Relaxed point defects in Ta4NbC4 (I4/m)

Each is one defect in a periodic cell, named by the atoms that it adds and removes. Nearby atoms may have rearranged, and its site needn't be the most stable one. Unless it was free, the lattice is the bulk crystal's, which may come from another functional.

Ge in place of one Ta atom (C32GeNb8Ta31), relaxed in r2SCAN:
72
Lattice="-6.9928 6.9928 0 6.9928 0 8.9498 13.9856 13.9856 17.8996" pbc="T T T"
C -1.385 4.185 2.238
Ta -4.85 7.717 2.264
Ta 1.34 2.734 4.503
C 0.688 4.877 4.48
C -2.115 6.306 4.481
Ta -2.742 8.346 4.478
C 4.192 1.385 6.719
Nb 3.502 3.5 6.716
Ta 0.754 4.84 6.712
C 2.805 5.602 6.707
Ta 2.143 7.717 6.686
Ta -0.76 9.152 6.703
C -1.385 11.178 6.712
C 6.438 2.14 8.95
Ta 5.698 4.263 8.95
Ta 2.763 5.591 8.95
C 4.889 6.297 8.95
Nb 0.031 6.995 8.95
C 2.117 7.637 8.95
Ta 4.258 8.301 8.95
Ge 1.522 9.673 8.95
C 0.682 11.923 8.95
Nb 3.462 10.48 11.138
C 8.354 2.797 11.209
Ta 7.737 4.85 11.204
Ta 4.839 6.233 11.19
C 4.168 8.376 11.184
Ta 6.217 9.151 11.187
C 5.591 11.178 11.186
C 2.8 12.598 11.176
Ta 2.16 14.754 11.187
Ta 9.727 5.654 13.423
Nb 6.984 6.988 13.411
C 9.097 7.686 13.416
C 6.301 9.104 13.412
Ta 8.333 9.727 13.397
Ta 5.647 11.25 13.416
C 7.68 11.87 13.419
C 4.878 13.299 13.419
Nb 6.984 13.981 13.439
Ta 4.25 15.338 13.421
C 8.354 9.79 15.64
Ta 7.737 11.843 15.646
Ta 11.832 6.233 15.66
C 11.16 8.376 15.666
Nb 10.455 10.48 15.711
C 9.793 12.598 15.673
Ta 9.153 14.754 15.663
Ta 6.217 16.144 15.662
C 5.591 18.171 15.664
Nb 13.972 7.039 17.9
C 13.287 9.116 17.9
Ta 12.627 11.253 17.9
Ta 9.691 12.682 17.9
C 11.88 13.31 17.9
C 9.119 14.701 17.9
Ta 11.255 15.323 17.9
Ta 8.329 16.737 17.9
C 7.685 18.867 17.9
C 15.363 9.803 20.134
Ta 14.74 11.832 20.138
Ta 11.822 13.225 20.133
C 11.185 15.371 20.13
Ta 13.225 16.145 20.146
Nb 10.494 17.485 20.134
C 9.798 19.588 20.143
Ta 16.72 12.647 22.377
C 16.09 14.679 22.384
C 13.294 16.097 22.387
Ta 12.64 18.243 22.383
Ta 18.815 13.225 24.617
C 15.363 16.796 24.615

Ge in place of one Nb atom (C32GeNb7Ta32), relaxed in r2SCAN:
72
Lattice="-6.9928 6.9928 0 6.9928 0 8.9498 13.9856 13.9856 17.8996" pbc="T T T"
Ta -4.812 7.764 2.2
C -1.384 4.196 2.251
Ta 1.341 2.738 4.472
C 0.695 4.882 4.487
C -2.109 6.303 4.486
Ta -2.733 8.332 4.48
Nb 0.003 6.995 4.552
C 4.192 1.383 6.719
Nb 3.5 3.498 6.727
C 2.808 5.613 6.719
C -1.384 11.189 6.701
Ta 0.773 4.817 6.751
Ta 2.181 7.764 6.752
Ta -0.766 9.172 6.751
Ge 0.004 6.997 8.95
C 6.307 2.144 8.951
Ta 5.634 4.295 8.951
Ta 2.792 5.615 8.951
C 4.895 6.321 8.951
C 2.146 7.684 8.951
Ta 4.296 8.357 8.951
Ta 1.383 9.784 8.951
C 0.677 11.886 8.951
C 8.378 2.806 11.183
Ta 7.75 4.838 11.199
Ta 4.839 6.241 11.199
C 4.198 8.382 11.201
Ta 6.242 9.151 11.199
Nb 3.5 10.491 11.176
C 5.615 11.183 11.183
C 2.802 12.6 11.201
Ta 2.16 14.742 11.199
Ta 9.732 5.657 13.43
C 9.108 7.686 13.436
C 6.304 9.107 13.436
Ta 8.334 9.731 13.43
Ta 5.658 11.251 13.422
C 7.688 11.875 13.416
C 4.884 13.296 13.416
Ta 4.26 15.325 13.422
Ta 11.832 6.241 15.653
C 11.191 8.382 15.651
C 8.378 9.799 15.669
Nb 10.493 10.491 15.676
Ta 7.75 11.831 15.653
C 9.794 12.6 15.651
Ta 9.153 14.742 15.653
Ta 6.242 16.144 15.653
C 5.615 18.176 15.669
C 13.316 9.096 17.901
Ta 12.61 11.199 17.901
Ta 9.696 12.625 17.901
C 11.848 13.298 17.901
Nb 6.997 13.987 17.901
C 9.098 14.661 17.901
Ta 11.201 15.366 17.901
Ta 8.359 16.687 17.901
C 7.686 18.839 17.901
Ta 14.759 11.81 20.101
Ta 11.812 13.218 20.101
C 11.185 15.369 20.133
Ta 13.22 16.164 20.101
Nb 10.493 17.484 20.125
C 9.801 19.599 20.133
C 15.376 9.793 20.151
Nb 13.989 13.988 22.3
Ta 16.725 12.65 22.372
C 16.101 14.679 22.365
C 13.297 16.1 22.365
Ta 12.651 18.244 22.38
C 15.376 16.786 24.601
Ta 18.804 13.218 24.651

Ge in place of one C atom (C31GeNb8Ta32), relaxed in r2SCAN:
72
Lattice="-6.9928 6.9928 0 6.9928 0 8.9498 13.9856 13.9856 17.8996" pbc="T T T"
C -1.372 4.188 2.254
Ta -4.83 7.744 2.252
Ta 1.351 2.722 4.502
C 0.698 4.88 4.538
C -2.098 6.303 4.469
Nb 0.008 6.993 4.494
Ta -2.726 8.336 4.472
C 4.189 1.38 6.703
Nb 3.501 3.491 6.707
Ta 0.758 4.843 6.716
C 2.817 5.608 6.713
Ta 2.163 7.744 6.7
Ta -0.756 9.148 6.707
C -1.372 11.18 6.698
C 6.293 2.089 8.951
Ta 5.328 4.14 8.951
Ta 2.735 5.642 8.951
C 4.863 6.316 8.951
C 2.119 7.642 8.951
Ta 4.238 8.352 8.951
Ta 1.362 9.587 8.951
Ge 0.605 11.904 8.951
C 8.391 2.79 11.205
Ta 4.849 6.237 11.188
C 4.19 8.379 11.194
Ta 6.234 9.152 11.197
Nb 3.513 10.491 11.194
C 5.611 11.186 11.186
C 2.824 12.608 11.2
Ta 2.158 14.751 11.189
Ta 7.791 4.81 11.371
Ta 9.758 5.663 13.442
C 9.117 7.682 13.426
C 6.311 9.099 13.423
Ta 8.344 9.715 13.4
Ta 5.643 11.243 13.417
C 7.691 11.873 13.364
C 4.895 13.296 13.433
Ta 4.267 15.328 13.43
Ta 7.792 11.803 15.481
C 8.391 9.783 15.647
Ta 11.842 6.237 15.664
C 11.183 8.379 15.658
Nb 10.506 10.491 15.658
C 9.817 12.608 15.653
Ta 9.15 14.751 15.663
Ta 6.234 16.145 15.655
C 5.611 18.179 15.666
Nb 13.934 7.193 17.901
C 13.277 9.18 17.901
Ta 12.648 11.254 17.901
Ta 9.88 12.711 17.901
C 11.922 13.323 17.901
Nb 13.98 13.964 17.901
C 9.109 14.701 17.901
Ta 11.245 15.357 17.901
Ta 8.353 16.758 17.901
C 7.684 18.872 17.901
C 15.375 9.805 20.136
Ta 14.743 11.836 20.136
Ta 11.851 13.239 20.148
C 11.182 15.366 20.149
Ta 13.23 16.141 20.145
Nb 10.494 17.477 20.144
C 9.81 19.594 20.139
Ta 16.751 12.656 22.36
Nb 13.993 13.985 22.358
C 16.11 14.675 22.375
C 13.304 16.092 22.378
Ta 12.635 18.235 22.385
Ta 18.843 13.239 24.603
C 15.375 16.797 24.616
